Relaxed structures: GaTaO4

In GaTaO4, one Ta atom in 4 was replaced by Sr, Y or Pd. All runs used one cell of 24 atoms, in which the atoms and the lattice relaxed.

Sr substituting for Ta in GaTaO4 (P2/c), 1 in 4, spin-polarized, relaxed in r2SCAN:
24
Lattice="-4.5769 0 -4.869 5.1632 0 -5.3319 4.87 -5.3292 -0.2315" pbc="T T T"
Ta 3.046 -3.732 -8.948
Ga 0.513 -1.011 -8.926
O 1.865 -2.024 -8.183
O 4.425 -5.167 -8.062
O 7.191 -4.94 -7.876
O 3.72 -3.142 -7.073
Ta 2.801 -1.354 -6.491
Ga 5.102 -4.443 -6.388
O 1.883 -3.142 -5.91
O 1.027 -0.814 -5.69
O 8.152 -4.94 -5.569
O 6.385 -3.341 -5.616
O 1.178 -5.167 -4.921
O 3.936 -4.91 -4.922
O 3.738 -2.024 -4.799
O -0.99 -2.394 -4.282
Ta 2.557 -3.732 -4.034
Ga 0.22 -0.998 -3.825
O 1.43 -2.394 -3.369
O 6.243 -4.91 -3.191
O 3.795 -3.341 -2.498
O -0.587 -0.814 -1.96
Ga 5.078 -4.443 -1.726
Sr 2.508 -1.434 -1.391

Sr substituting for Ta in GaTaO4 (P2/c), 1 in 4, spin-polarized, relaxed in PBEsol:
24
Lattice="-4.599 0 -4.852 5.1824 0 -5.3079 4.8907 -5.2973 -0.228" pbc="T T T"
Ta 3.057 -3.729 -8.928
Ga 0.51 -1.002 -8.89
O 1.864 -2.034 -8.152
O 4.423 -5.147 -8.019
O 7.206 -4.954 -7.848
O 3.745 -3.103 -7.072
Ta 2.81 -1.341 -6.464
Ga 5.124 -4.391 -6.369
O 1.875 -3.103 -5.856
O 1.024 -0.809 -5.66
O 6.398 -3.287 -5.586
O 8.195 -4.954 -5.536
O 1.197 -5.147 -4.909
O 3.947 -4.873 -4.907
O 3.756 -2.034 -4.776
O -0.995 -2.38 -4.286
Ta 2.563 -3.729 -4
Ga 0.219 -0.989 -3.81
O 1.433 -2.38 -3.334
O 6.272 -4.873 -3.169
O 3.821 -3.287 -2.49
O -0.587 -0.809 -1.96
Ga 5.095 -4.391 -1.707
Sr 2.518 -1.413 -1.384

Sr substituting for Ta in GaTaO4 (P2/c), 1 in 4, spin-polarized, relaxed in r2SCAN+D3(BJ):
24
Lattice="-4.5686 0 -4.8601 5.1412 0 -5.3103 4.8549 -5.317 -0.2251" pbc="T T T"
Ta 3.028 -3.726 -8.921
Ga 0.501 -1.016 -8.899
O 1.853 -2.024 -8.158
O 4.399 -5.163 -8.033
O 7.147 -4.928 -7.835
O 3.707 -3.135 -7.051
Ta 2.785 -1.352 -6.469
Ga 5.085 -4.43 -6.37
O 1.863 -3.135 -5.887
O 1.017 -0.811 -5.667
O 8.133 -4.928 -5.554
O 6.358 -3.327 -5.593
O 1.172 -5.163 -4.905
O 3.918 -4.896 -4.905
O 3.718 -2.024 -4.781
O -0.986 -2.389 -4.279
Ta 2.542 -3.726 -4.018
Ga 0.215 -0.993 -3.814
O 1.416 -2.389 -3.349
O 6.221 -4.896 -3.173
O 3.781 -3.327 -2.486
O -0.588 -0.811 -1.961
Ga 5.054 -4.43 -1.708
Sr 2.499 -1.424 -1.384

Y substituting for Ta in GaTaO4 (P2/c), 1 in 4, spin-polarized, relaxed in r2SCAN:
24
Lattice="-4.5268 0 -4.974 4.819 0 -5.1598 4.6729 -5.6028 -0.0929" pbc="T T T"
Ta 2.569 -3.82 -8.891
Ga 0.256 -0.905 -8.867
O 6.059 -4.896 -8.103
O 1.523 -2.15 -8.052
O -0.703 -0.483 -7.321
O 3.577 -3.436 -7.185
Ga 4.875 -4.677 -6.432
Ta 2.519 -1.817 -6.38
O 1.461 -3.436 -5.575
O 1.187 -0.684 -5.555
O 6.021 -3.493 -5.496
O -3.605 -0.483 -5.253
O 3.691 -5.067 -4.775
O 8.325 -4.896 -4.843
O 3.515 -2.15 -4.708
O -1.101 -2.248 -4.427
Ta 2.469 -3.82 -3.869
Ga 0.11 -0.899 -3.8
O 1.32 -2.248 -3.173
O 5.874 -5.067 -3.011
O 3.544 -3.493 -2.29
O -0.968 -0.684 -2.045
Ga 4.69 -4.677 -1.354
Y 2.373 -1.705 -1.313

Y substituting for Ta in GaTaO4 (P2/c), 1 in 4, spin-polarized, relaxed in PBEsol:
24
Lattice="-4.5543 0 -4.9706 4.8104 0 -5.1217 4.6824 -5.5992 -0.0756" pbc="T T T"
Ta 2.54 -3.818 -8.864
Ga 0.224 -0.911 -8.831
O 6.05 -4.901 -8.015
O 1.495 -2.159 -8.007
O -0.757 -0.469 -7.309
O 3.551 -3.42 -7.144
Ga 4.851 -4.686 -6.387
Ta 2.501 -1.791 -6.345
O 6.008 -3.484 -5.457
O 1.452 -3.42 -5.547
O 1.172 -0.685 -5.506
O -3.606 -0.469 -5.231
O 8.317 -4.901 -4.827
O 3.685 -5.057 -4.744
O 3.507 -2.159 -4.684
O -1.129 -2.26 -4.423
Ta 2.463 -3.818 -3.827
Ga 0.096 -0.919 -3.785
O 1.321 -2.26 -3.146
O 5.871 -5.057 -2.977
O 3.549 -3.484 -2.264
O -0.98 -0.685 -2.064
Ga 4.705 -4.686 -1.333
Y 2.373 -1.689 -1.299

Pd substituting for Ta in GaTaO4 (P2/c), 1 in 4, spin-polarized, relaxed in r2SCAN:
24
Lattice="-4.5276 0 -5.0141 4.5742 0 -4.9758 4.5509 -5.558 0.0191" pbc="T T T"
Ta 2.362 -3.748 -8.755
Ga 0.041 -0.94 -8.741
O 5.601 -4.943 -7.858
O 1.27 -2.142 -7.868
O 3.352 -3.408 -7.088
O -1.047 -0.64 -7.096
Ga 4.527 -4.685 -6.219
Ta 2.305 -1.775 -6.234
O 1.257 -3.408 -5.381
O 5.789 -3.407 -5.366
O -3.446 -0.64 -5.41
O 1.055 -0.613 -5.403
O 3.522 -4.889 -4.559
O 8.11 -4.943 -4.572
O -1.201 -2.129 -4.555
O 3.339 -2.142 -4.6
Ta 2.247 -3.748 -3.713
Ga 0.017 -0.849 -3.746
O 5.615 -4.889 -2.895
O 1.236 -2.129 -2.938
O 3.347 -3.407 -2.089
O -1.02 -0.613 -2.089
Ga 4.61 -4.685 -1.235
Pd 2.281 -1.925 -1.239

Pd substituting for Ta in GaTaO4 (P2/c), 1 in 4, spin-polarized, relaxed in PBEsol:
24
Lattice="-4.5316 0 -5.0102 4.5742 0 -4.9683 4.5529 -5.5617 0.0209" pbc="T T T"
Ta 2.357 -3.751 -8.745
Ga 0.037 -0.946 -8.731
O 1.271 -2.152 -7.859
O 5.6 -4.947 -7.845
O 3.351 -3.399 -7.083
O -1.058 -0.635 -7.094
Ga 4.521 -4.692 -6.215
Ta 2.303 -1.781 -6.226
O 1.255 -3.399 -5.369
O 5.787 -3.401 -5.354
O -3.442 -0.635 -5.4
O 1.056 -0.612 -5.394
O 3.523 -4.891 -4.551
O 8.112 -4.947 -4.565
O 3.335 -2.152 -4.593
O -1.206 -2.135 -4.559
Ta 2.249 -3.751 -3.707
Ga 0.016 -0.854 -3.742
O 5.615 -4.891 -2.891
O 1.238 -2.135 -2.925
O 3.351 -3.401 -2.087
O -1.024 -0.612 -2.089
Ga 4.617 -4.692 -1.227
Pd 2.282 -1.929 -1.237

Pd substituting for Ta in GaTaO4 (P2/c), 1 in 4, spin-polarized, relaxed in r2SCAN+D3(BJ):
24
Lattice="-4.5135 0 -5.0012 4.5652 0 -4.9678 4.5394 -5.5437 0.0167" pbc="T T T"
Ta 2.36 -3.74 -8.738
Ga 0.045 -0.937 -8.723
O 1.268 -2.14 -7.853
O 5.59 -4.934 -7.842
O 3.35 -3.397 -7.074
O -1.043 -0.636 -7.082
Ga 4.519 -4.672 -6.208
Ta 2.302 -1.769 -6.222
O 1.254 -3.397 -5.37
O 5.775 -3.396 -5.358
O -3.431 -0.636 -5.396
O 1.056 -0.608 -5.39
O 3.514 -4.879 -4.554
O 8.092 -4.934 -4.569
O 3.336 -2.14 -4.592
O -1.193 -2.125 -4.545
Ta 2.244 -3.74 -3.706
Ga 0.019 -0.848 -3.738
O 5.603 -4.879 -2.89
O 1.232 -2.125 -2.932
O 3.343 -3.396 -2.085
O -1.017 -0.608 -2.087
Ga 4.599 -4.672 -1.236
Pd 2.276 -1.919 -1.238
